Relaxed surfaces of Y4MgS2 (Cmcm)

Miller indices refer to the conventional cell with roughly a = 4.0 Å, b = 13.1 Å, c = 13.8 Å. A slab's termination, or an adsorbate's site, needn't be the most stable one. Unless it was free, the lattice is the bulk crystal's, which may come from another functional.

A (130) slab (8 Mg, 16 S and 32 Y atoms, net moment 0.4 μB), relaxed in r2SCAN:
56
Lattice="8.8796 0 0 0 13.6821 0 0 0 26.0396" pbc="T T F"
Mg 8.62 10.262 7.478
Y 2.902 10.262 7.97
S 3.49 7.598 8.142
S 3.49 12.925 8.142
Y 6.083 8.423 8.242
Y 6.083 12.1 8.242
S 7.124 0.85 8.729
S 7.124 5.991 8.729
Y 0.877 6.925 8.782
Y 0.877 13.598 8.782
Y 4.508 1.505 9.289
Y 4.508 5.336 9.289
Mg 1.908 3.421 9.382
Y 7.653 3.421 9.53
Y 0.311 10.262 10.561
Mg 6.02 10.262 10.774
Y 3.447 8.387 10.893
Y 3.447 12.136 10.893
S 0.811 7.656 11.334
S 0.811 12.867 11.334
Y 7.037 6.843 11.506
Y 7.037 13.68 11.506
S 4.419 0.782 11.888
S 4.419 6.059 11.888
Y 1.825 1.586 12.087
Y 1.825 5.255 12.087
Y 5.03 3.421 12.196
Mg 8.1 3.421 12.579
Mg 3.351 10.262 13.461
Y 6.42 10.262 13.844
Y 0.746 8.427 13.952
Y 0.746 12.096 13.952
S 7.032 7.623 14.152
S 7.032 12.9 14.152
Y 4.413 0.002 14.533
Y 4.413 6.839 14.533
S 1.76 0.815 14.705
S 1.76 6.026 14.705
Y 8.004 1.546 15.147
Y 8.004 5.295 15.147
Mg 5.431 3.421 15.266
Y 2.26 3.421 15.479
Y 3.797 10.262 16.509
Mg 0.662 10.262 16.658
Y 6.942 8.346 16.751
Y 6.942 12.177 16.751
Y 1.693 0.084 17.257
Y 1.693 6.757 17.257
S 4.326 7.691 17.31
S 4.326 12.832 17.31
Y 5.367 1.582 17.798
Y 5.367 5.259 17.798
S 7.96 0.757 17.898
S 7.96 6.084 17.898
Y 8.548 3.421 18.07
Mg 2.83 3.421 18.561

A (023) slab (6 Mg, 12 S and 24 Y atoms, net moment 3.7 μB), relaxed in r2SCAN with the first 16 atoms held:
42
Lattice="3.9788 0 0 1.9894 24.0052 0 0 0 26.1776" pbc="T T F"
Y 3.979 18.982 11.033
Y 1.989 1.503 11.397
Y 1.989 8.03 11.762
Y 3.979 4.946 11.884
Y 1.989 12.466 12.578
S 3.979 14.311 12.915
S 3.979 2.501 13.049
Mg 3.979 10.017 13.14
Y 1.989 16.207 13.271
Mg 3.979 22.397 13.402
S 1.989 5.908 13.493
S 3.979 18.103 13.627
Y 1.989 19.948 13.964
Y 1.989 3.463 14.658
Y 3.979 0.379 14.78
Y 3.979 6.906 15.145
Y 1.989 20.14 7.975
Y 3.979 2.646 8.087
Y 3.979 23.547 8.11
Y 3.979 7.092 8.925
S 1.989 8.95 9.009
Mg 1.989 17.067 9.391
S 3.979 21.176 9.395
Mg 1.989 4.596 9.458
S 3.979 0.521 9.702
S 1.989 12.658 9.757
Y 3.979 10.698 9.895
Y 3.979 14.462 10.25
Y 1.989 22.145 10.942
Y 3.979 13.352 15.504
Y 1.989 10.314 15.644
Y 3.979 18.027 16.3
Y 3.979 21.76 16.651
S 1.989 7.887 16.802
Mg 1.989 15.541 16.772
S 1.989 19.812 16.789
Mg 3.979 3.882 17.086
S 3.979 11.209 17.257
S 1.989 23.507 17.542
Y 1.989 1.362 17.612
Y 3.979 8.776 18.394
Y 1.989 5.816 18.531

A (011) slab (6 Mg, 12 S and 24 Y atoms, net moment 2.9 μB), relaxed in r2SCAN with the first 20 atoms held:
42
Lattice="3.9788 0 0 0 18.9766 0 0 0 29.7824" pbc="T T F"
S 1.989 3.527 11.992
Y 0 16.83 12.162
Y 1.989 10.138 12.39
Mg 0 7.626 12.458
Y 1.989 0.9 12.652
S 0 11.879 13.085
Y 0 4.179 13.808
Y 1.989 13.668 13.808
S 0 15.456 14.532
Y 1.989 7.459 14.965
Mg 0 0.733 15.159
Y 1.989 17.198 15.226
Y 0 10.506 15.455
S 1.989 4.832 15.624
S 0 8.083 16.733
Y 1.989 2.409 16.902
Y 0 14.694 17.131
Mg 1.989 12.182 17.198
Y 0 5.456 17.392
S 1.989 16.435 17.825
Mg 1.989 2.749 7.615
Y 0 5.562 7.78
S 1.989 7.378 8.201
Y 1.989 18.621 9.31
Y 0 8.933 9.413
S 1.989 10.882 9.671
Y 0 2.908 10.173
Mg 1.989 15.286 10.15
Y 0 12.567 10.492
Y 1.989 5.946 10.705
S 0 0.297 10.932
Y 0 18.342 18.333
Y 1.989 8.706 18.551
S 1.989 0.976 19.444
Y 0 12.029 19.686
Y 0 2.796 19.877
Mg 1.989 5.384 19.863
Y 1.989 14.971 20.135
S 0 9.411 20.355
S 1.989 12.607 21.474
Y 0 7.034 21.644
Y 1.989 9.971 22.084

A (012) slab (8 Mg, 16 S and 32 Y atoms, net moment 2.8 μB), relaxed in r2SCAN with the first 18 atoms held:
56
Lattice="3.9788 0 0 0 29.6454 0 0 0 28.0906" pbc="T T F"
Y 0 13.653 11.801
Mg 1.989 28.84 11.99
S 1.989 21.372 12.849
S 0 24.807 12.86
Mg 0 17.34 13.719
Y 1.989 2.881 13.908
Y 1.989 7.385 14.157
S 0 9.257 14.258
Y 0 22.529 14.324
Y 1.989 11.183 14.372
Y 1.989 26.006 14.372
Y 0 29.483 14.419
S 0 13.11 14.485
Y 1.989 14.982 14.586
Y 1.989 19.485 14.835
Mg 0 5.027 15.025
S 1.989 0.995 15.894
S 0 27.205 15.884
Mg 0 5.722 7.834
Y 1.989 20.803 7.851
S 0 27.226 7.993
Y 1.989 25.366 8.153
S 0 1.364 8.274
Y 0 17.878 8.361
Y 1.989 3.213 8.54
Y 1.989 29.077 8.665
Y 1.989 8.001 8.91
Mg 0 22.934 9.014
S 0 15.599 9.791
S 1.989 18.958 9.833
Mg 1.989 11.318 10.384
Y 0 26.667 10.829
Y 0 1.545 11.085
S 1.989 3.417 11.215
Y 0 5.359 11.29
Y 1.989 16.677 11.28
Y 0 20.212 11.299
Y 1.989 23.665 11.381
S 1.989 7.269 11.486
Y 0 9.163 11.573
Mg 1.989 23.165 16.695
Y 0 8.753 16.938
Y 0 17.058 17.027
Y 0 13.24 17.153
Y 0 2.333 17.279
Y 1.989 28.337 17.342
Y 1.989 5.535 17.419
S 1.989 15.107 17.401
Y 0 20.755 17.534
S 1.989 18.9 17.681
Y 0 25.295 17.769
Mg 1.989 10.778 18.429
S 0 6.774 18.745
S 1.989 3.241 19.07
Y 1.989 7.791 20.208
Y 0 4.691 20.321

A (013) slab (10 Mg, 20 S and 40 Y atoms, net moment 10.8 μB), relaxed in r2SCAN with the first 26 atoms held:
70
Lattice="3.9788 0 0 0 41.7541 0 0 0 25.917" pbc="T T F"
Y 1.989 22.778 11.011
S 0 14.988 11.096
S 1.989 11.588 11.585
Y 0 3.798 11.669
Mg 0 25.063 11.804
Y 0 19.841 11.959
Y 0 41.06 12.078
S 1.989 39.193 12.25
Y 1.989 16.394 12.417
Y 0 37.271 12.417
S 1.989 35.349 12.585
Y 0 33.482 12.757
Y 0 12.947 12.876
Mg 0 7.725 13.031
Y 0 28.99 13.166
S 1.989 21.2 13.25
S 0 17.799 13.739
Y 1.989 10.01 13.824
Mg 1.989 31.275 13.958
Y 1.989 26.052 14.113
Y 1.989 5.517 14.232
S 0 3.651 14.404
Y 1.989 1.728 14.572
Y 0 22.606 14.572
S 0 41.56 14.739
Y 1.989 39.694 14.912
Y 0 7.362 7.783
S 1.989 26.701 7.791
Y 0 28.508 7.895
S 1.989 22.927 8.11
Y 0 0.653 8.432
Y 1.989 3.873 8.36
Y 0 21.12 8.534
Y 0 24.846 8.498
S 1.989 8.901 8.772
Mg 0 37.107 8.783
Y 0 16.595 8.942
S 0 5.356 9.468
Y 1.989 39.559 9.529
Mg 1.989 18.856 9.71
Y 1.989 13.65 9.808
S 0 32.953 9.984
Y 1.989 34.816 9.967
Y 0 10.027 10.407
S 0 29.159 10.441
Y 1.989 31.078 10.534
Y 1.989 27.276 10.583
Y 1.989 6.784 10.683
Mg 1.989 1.472 10.841
Mg 1.989 14.01 15.109
Y 1.989 19.202 15.124
Y 1.989 35.241 15.299
S 0 27.353 15.448
S 1.989 24.018 15.872
Y 0 16.282 15.964
Y 0 7.961 16.336
Y 0 11.71 16.294
Mg 0 37.76 16.425
Y 0 32.268 16.618
S 1.989 9.892 16.717
Y 1.989 28.853 16.708
Y 0 4.251 17.012
S 1.989 6.111 16.995
Y 0 25.254 17.205
Y 0 41.217 17.392
S 1.989 33.773 17.455
Mg 0 19.395 17.693
Y 1.989 22.064 17.72
S 0 30.02 17.995
Mg 1.989 1.88 18.082

A (001) slab (4 Mg, 8 S and 16 Y atoms, net moment 4.8 μB), relaxed in r2SCAN:
28
Lattice="3.9788 0 0 0 13.1496 0 0 0 28.9821" pbc="T T F"
Mg 1.989 4.818 7.085
Y 0 7.168 7.965
Y 0 3.651 9.47
Y 1.989 10.004 9.489
S 1.989 1.825 10.132
S 0 8.385 10.346
Y 0 0.156 11.22
Y 1.989 6.625 11.184
S 1.989 11.46 11.777
S 0 4.818 11.882
Y 1.989 3.112 12.602
Y 0 9.772 12.622
Mg 0 1.472 14.509
Y 0 5.6 14.505
Mg 1.989 8.046 14.473
Y 1.989 12.175 14.477
Y 1.989 3.197 16.36
Y 0 9.687 16.38
S 1.989 11.393 17.1
S 0 4.885 17.205
Y 0 0.05 17.798
Y 1.989 6.731 17.763
S 1.989 1.81 18.636
S 0 8.4 18.85
Y 0 3.429 19.493
Y 1.989 10.226 19.512
Y 1.989 0.594 21.017
Mg 0 11.393 21.897

A (045) slab (10 Mg, 20 S and 40 Y atoms, net moment 6.3 μB), relaxed in r2SCAN with the first 30 atoms held:
70
Lattice="3.9788 0 0 1.9894 42.7726 0 0 0 27.1326" pbc="T T F"
Mg 1.989 16.261 11.477
S 3.979 20.386 11.486
Y 3.979 13.772 11.823
Y 1.989 0.677 11.856
Y 1.989 30.354 11.89
S 1.989 23.74 12.227
Mg 3.979 27.865 12.235
S 3.979 32.162 12.387
Y 3.979 4.064 12.643
Y 1.989 7.147 12.791
Y 1.989 34.019 12.908
Y 3.979 18.12 13.024
Y 1.989 21.202 13.173
S 3.979 35.877 13.429
S 3.979 1.526 13.589
Mg 3.979 40.174 13.58
Y 1.989 37.685 13.926
Y 1.989 11.494 13.993
Y 3.979 24.59 13.959
S 1.989 4.88 14.33
Mg 3.979 9.005 14.339
S 3.979 13.302 14.49
Y 1.989 27.977 14.746
Y 3.979 31.059 14.894
Y 1.989 15.16 15.011
Y 1.989 42.033 15.128
Y 1.989 2.343 15.276
S 3.979 17.018 15.532
Mg 3.979 21.314 15.683
S 1.989 25.439 15.692
Y 3.979 25.263 7.825
Mg 1.989 22.428 7.975
S 1.989 27.12 8.035
Y 1.989 38.383 7.986
Y 3.979 41.781 8.413
Y 3.979 2.107 8.661
Y 3.979 28.807 9.061
S 1.989 30.765 9.09
Mg 1.989 35.195 9.14
S 3.979 39.305 9.482
Y 3.979 32.52 9.741
Y 3.979 6.479 9.889
Y 1.989 19.487 9.988
S 1.989 8.327 10.137
S 1.989 42.62 10.082
Mg 1.989 3.942 10.19
Y 3.979 22.918 10.494
Y 1.989 25.992 10.689
Y 3.979 36.974 10.928
Y 1.989 40.139 11.108
Y 3.979 9.996 11.158
S 1.989 11.97 11.211
Y 1.989 18.825 15.943
Y 3.979 5.704 16.087
Y 3.979 35.566 16.083
S 3.979 28.719 16.432
Mg 1.989 33.065 16.404
S 1.989 37.304 16.726
Y 1.989 9.145 16.841
Y 3.979 39.257 16.761
Y 3.979 12.138 16.949
Y 1.989 23.208 17.209
Y 3.979 26.192 17.358
Mg 3.979 2.562 17.746
S 1.989 6.62 17.791
S 1.989 40.919 17.803
Y 3.979 42.766 18.034
S 3.979 9.918 18.551
Y 1.989 4.4 19.333
Y 3.979 7.365 19.452

A (001) slab (2 Mg, 4 S and 8 Y atoms, net moment 2.5 μB), relaxed in r2SCAN with the first 6 atoms held:
14
Lattice="3.9788 0 0 1.9894 6.5748 0 0 0 27.1242" pbc="T T F"
Y 0 0 11.071
S 3.979 4.814 11.859
Y 1.989 3.106 12.633
Mg 3.979 1.414 14.491
Y 3.979 5.571 14.491
Y 1.989 3.106 16.349
Mg 1.989 5.003 7.516
Y 1.989 1.096 7.728
Y 3.979 3.466 9.514
S 1.989 1.758 10.313
S 3.979 4.836 17.117
Y 3.979 0.102 17.674
S 1.989 1.693 18.839
Y 3.979 3.433 19.328

A (012) slab (8 Mg, 16 S and 32 Y atoms, net moment 5.6 μB), relaxed in r2SCAN:
56
Lattice="3.9788 0 0 0 29.6454 0 0 0 27.4482" pbc="T T F"
S 0 4.047 7.714
Y 0 14.983 8.743
Mg 1.989 29.405 8.74
S 1.989 21.29 8.811
Y 1.989 5.267 8.918
Y 0 19.432 8.998
S 1.989 25.06 9.05
Y 1.989 11.945 9.216
Y 0 26.902 9.32
Y 0 8.497 9.496
Y 0 23.146 9.474
Y 0 2.236 9.623
Mg 1.989 17.055 9.929
S 0 13.107 10.671
S 1.989 9.746 10.797
Mg 0 5.705 11.531
Y 1.989 20.788 11.653
Y 1.989 25.311 11.86
S 0 27.205 11.989
Y 1.989 29.167 12.088
Y 0 10.911 12.222
Y 1.989 14.35 12.152
S 0 1.47 12.288
Y 0 17.824 12.268
Y 1.989 3.367 12.439
Y 1.989 7.85 12.787
Mg 0 22.948 12.815
S 0 15.522 13.709
S 1.989 18.992 13.739
Mg 1.989 11.566 14.634
Y 0 26.664 14.661
Y 0 1.502 15.009
S 1.989 3.399 15.161
Y 1.989 16.69 15.18
Y 1.989 23.603 15.226
Y 0 20.164 15.297
Y 0 5.348 15.361
S 1.989 7.309 15.459
Y 0 9.203 15.588
Y 0 13.727 15.795
Mg 1.989 28.81 15.917
S 0 24.768 16.651
S 1.989 21.407 16.777
Mg 0 17.459 17.519
Y 1.989 2.632 17.825
Y 1.989 11.368 17.974
Y 1.989 26.017 17.952
Y 1.989 7.612 18.128
Y 0 22.569 18.232
S 0 9.454 18.398
Y 1.989 15.083 18.45
Y 0 29.247 18.53
S 0 13.224 18.637
Mg 0 5.109 18.708
Y 1.989 19.531 18.705
S 1.989 0.822 19.734

A (133) slab (10 Mg, 20 S and 40 Y atoms, net moment 9 μB), relaxed in r2SCAN with the first 27 atoms held:
70
Lattice="8.8796 0 0 -0.8568 16.2884 0 0 0 28.2921" pbc="T T F"
S 0.89 13.223 11.848
Y 3.425 4.12 11.906
Y 3.531 14.042 12.033
Y 4.494 7.676 12.16
S 6.172 14.861 12.217
Y -0.106 15.688 12.364
S 0.824 4.594 12.599
Mg 3.341 1.143 13.09
Y 6.468 1.06 13.218
Y 7.062 5.099 13.27
Y 7.656 9.137 13.322
Mg 1.904 9.054 13.45
S 4.421 5.604 13.941
Y 4.494 10.797 14.176
S 7.095 11.625 14.323
Y 0.751 2.521 14.38
Y 0.857 12.444 14.507
Y 1.82 6.078 14.634
S 3.498 13.262 14.692
Y 6.099 14.09 14.839
S 7.029 2.995 15.074
Mg -0.191 15.833 15.565
Y 4.388 3.5 15.745
Y 2.937 15.75 15.693
Y 4.982 7.539 15.796
Mg 8.11 7.456 15.925
S 1.747 4.005 16.415
S 5.885 7.598 7.724
Mg 7.292 12.424 8.502
Y 3.546 8.412 8.735
Y 4.164 12.394 8.661
S 0.866 8.671 8.929
S 3.571 14.93 9.204
Y 0.989 14.107 9.356
Y 5.988 5.652 9.497
Y 7.135 9.173 9.503
S 0.785 0.281 9.603
Y 6.202 15.652 9.716
Y 3.379 0.948 10.031
S 3.414 6.135 10.105
Mg 5.972 2.634 10.588
Y 1.425 10.771 10.655
Y 0.184 2.656 10.806
Y 0.891 6.86 10.982
Mg 4.577 10.599 11.037
S 7.073 7.195 11.411
Y 7.143 12.396 11.617
Y 1.787 9.202 16.681
S 4.411 10.039 16.741
Y 7.014 0.96 16.87
Y 7.076 10.799 17.002
Y 8.015 4.471 17.139
S 0.839 11.707 17.132
Y 3.48 12.502 17.404
S 4.395 1.407 17.516
Mg 6.094 14.251 17.88
Y 1.713 1.796 18.052
Y 2.368 5.968 18.204
Y 0.354 14.139 18.267
Mg 5.457 5.954 18.446
S 8.044 2.429 18.934
Y 8.055 7.679 18.982
Y 4.363 9.267 19.272
Y 3.497 15.632 19.262
Y 5.461 2.924 19.415
S 1.765 8.348 19.43
Y 0.688 10.833 19.638
S 6.991 9.979 19.821
Y 6.308 12.487 20.296
Mg 3.172 12.557 20.563

A (113) slab (8 Mg, 16 S and 32 Y atoms, net moment 4.2 μB), relaxed in r2SCAN with the first 22 atoms held:
56
Lattice="6.8692 0 0 -3.4122 17.8249 0 0 0 26.6037" pbc="T T F"
Y -1.152 8.061 11.081
Y 2.397 9.904 11.311
Y 1.015 0.925 11.392
Mg 3.211 3.257 11.497
Y -1.537 12.094 11.588
S 2.262 17.252 11.977
S -0.043 5.909 12.429
Y 0 15.753 12.542
S 3.455 7.773 12.656
S -2.262 14.255 13.107
Y 4.949 1.588 13.496
Mg 0.202 10.424 13.588
Y 2.397 12.757 13.693
Y 1.015 3.777 13.773
Y 4.565 5.62 14.004
Y 1.245 7.464 14.234
Y 3.32 16.309 14.315
Mg 2.058 0.816 14.42
Y 4.18 9.653 14.512
S 1.11 14.811 14.901
S 5.674 3.468 15.352
Y -1.152 13.312 15.466
Y 0.361 6.616 7.767
Mg 2.357 15.525 7.824
Y 3.306 8.768 7.936
Y -2.061 17.647 7.967
Mg 4.193 5.808 8.438
Y 0.034 10.584 8.404
Y 3.482 12.302 8.453
Y 2.134 3.247 8.581
Y -0.522 14.416 8.725
S -0.107 1.837 8.982
S 1.123 8.368 9.567
Y 4.513 0.41 9.723
S 4.603 10.202 9.783
S -1.103 16.646 10.221
Y 6.075 4.086 10.47
Mg 1.339 12.884 10.703
Y 2.171 6.186 10.825
Y 3.539 15.179 10.753
S 2.282 5.345 15.595
S 3.42 11.878 16.042
Mg -0.889 8.05 16.443
Y 0.507 17.091 16.427
Y 1.289 10.302 16.721
Y -0.073 1.424 16.871
Y 3.34 3.112 16.869
Y 0 5.121 17.07
Y 1.978 13.859 17.201
Mg -2.451 15.96 17.239
Y 3.078 7.31 17.37
S -0.071 12.334 17.902
Y 4.673 10.69 18.035
S 4.531 1.134 18.17
S 1.149 3.221 18.422
S 2.614 9.377 18.937
